Relaxed crystal structures

Ta2WZn (Fm-3m), relaxed in r2SCAN:
{"group": "Fm-3m", "cell": {"a": 6.418}, "sites": [["Zn", "4a", 0, 0, 0], ["W", "4b", 0.5, 0.5, 0.5], ["Ta", "8c", 0.25, 0.25, 0.25]]}

Ta3Zn (Fm-3m), relaxed in r2SCAN:
{"group": "Fm-3m", "cell": {"a": 6.491}, "sites": [["Zn", "4a", 0, 0, 0], ["Ta", "4b", 0.5, 0.5, 0.5], ["Ta", "8c", 0.25, 0.25, 0.25]]}

Hf2RuZn (Fm-3m), relaxed in r2SCAN:
{"group": "Fm-3m", "cell": {"a": 6.534}, "sites": [["Zn", "4a", 0, 0, 0], ["Ru", "4b", 0.5, 0.5, 0.5], ["Hf", "8c", 0.25, 0.25, 0.25]]}

Hf2ReZn (Fm-3m), relaxed in r2SCAN:
{"group": "Fm-3m", "cell": {"a": 6.565}, "sites": [["Zn", "4a", 0, 0, 0], ["Re", "4b", 0.5, 0.5, 0.5], ["Hf", "8c", 0.25, 0.25, 0.25]]}

Hf4Os3Zn (R-3m), relaxed in r2SCAN:
{"group": "R-3m", "cell": {"a": 4.602, "c": 22.592}, "sites": [["Zn", "3a", 0, 0, 0], ["Hf", "6c", 0, 0, 0.1259], ["Os", "6c", 0, 0, 0.251], ["Hf", "6c", 0, 0, 0.3761], ["Os", "3b", 0, 0, 0.5]]}

Hf2OsZn (Fm-3m), relaxed in r2SCAN:
{"group": "Fm-3m", "cell": {"a": 6.544}, "sites": [["Zn", "4a", 0, 0, 0], ["Os", "4b", 0.5, 0.5, 0.5], ["Hf", "8c", 0.25, 0.25, 0.25]]}

Hf2OsZn (Fm-3m), relaxed in PBEsol:
{"group": "Fm-3m", "cell": {"a": 6.501}, "sites": [["Zn", "4a", 0, 0, 0], ["Os", "4b", 0.5, 0.5, 0.5], ["Hf", "8c", 0.25, 0.25, 0.25]]}

ScHfIrZn (F-43m), relaxed in r2SCAN:
{"group": "F-43m", "cell": {"a": 6.54}, "sites": [["Zn", "4a", 0, 0, 0], ["Ir", "4b", 0.5, 0.5, 0.5], ["Hf", "4c", 0.25, 0.25, 0.25], ["Sc", "4d", 0.75, 0.75, 0.75]]}

Ta2Ni3Zn (P63/mmc), relaxed in r2SCAN:
{"group": "P6_3/mmc", "cell": {"a": 4.842, "c": 7.731}, "sites": [["Zn", "2a", 0, 0, 0], ["Ta", "4f", "1/3", "2/3", 0.0618], ["Ni", "6h", 0.8289, 0.6578, 0.25]]}

Zr2OsZn (Fm-3m), relaxed in r2SCAN:
{"group": "Fm-3m", "cell": {"a": 6.608}, "sites": [["Zn", "4a", 0, 0, 0], ["Os", "4b", 0.5, 0.5, 0.5], ["Zr", "8c", 0.25, 0.25, 0.25]]}

Hf2IrZn (Fm-3m), relaxed in r2SCAN:
{"group": "Fm-3m", "cell": {"a": 6.56}, "sites": [["Zn", "4a", 0, 0, 0], ["Ir", "4b", 0.5, 0.5, 0.5], ["Hf", "8c", 0.25, 0.25, 0.25]]}

Hf2OsZn (P4/mmm), relaxed in r2SCAN:
{"group": "P4/mmm", "cell": {"a": 3.242, "c": 6.615}, "sites": [["Hf", "2g", 0, 0, 0.2454], ["Os", "1c", 0.5, 0.5, 0], ["Zn", "1d", 0.5, 0.5, 0.5]]}

Hf2OsZn (P21/m), relaxed in r2SCAN:
{"group": "P2_1/m", "cell": {"a": 5.564, "b": 4.42, "c": 6.51, "beta": 116}, "sites": [["Hf", "2e", 0.1599, 0.25, 0.4021], ["Hf", "2e", 0.7233, 0.25, 0.902], ["Os", "2e", 0.156, 0.25, 0.8118], ["Zn", "2e", 0.6126, 0.25, 0.2978]]}

Hf2OsZn (P4/mmm), relaxed in r2SCAN:
{"group": "P4/mmm", "cell": {"a": 3.258, "c": 13.062}, "sites": [["Hf", "1a", 0, 0, 0], ["Os", "2h", 0.5, 0.5, 0.1257], ["Hf", "2g", 0, 0, 0.2463], ["Zn", "2h", 0.5, 0.5, 0.3753], ["Hf", "1b", 0, 0, 0.5]]}

Hf4Os3Zn (P4/mmm), relaxed in r2SCAN:
{"group": "P4/mmm", "cell": {"a": 3.247, "c": 13.057}, "sites": [["Zn", "1a", 0, 0, 0], ["Hf", "2h", 0.5, 0.5, 0.1278], ["Os", "2g", 0, 0, 0.2496], ["Hf", "2h", 0.5, 0.5, 0.3761], ["Os", "1b", 0, 0, 0.5]]}

Hf4Os3Zn (Im-3m), relaxed in r2SCAN:
{"group": "Im-3m", "cell": {"a": 6.509}, "sites": [["Zn", "2a", 0, 0, 0], ["Os", "6b", 0, 0.5, 0.5], ["Hf", "8c", 0.25, 0.25, 0.25]]}
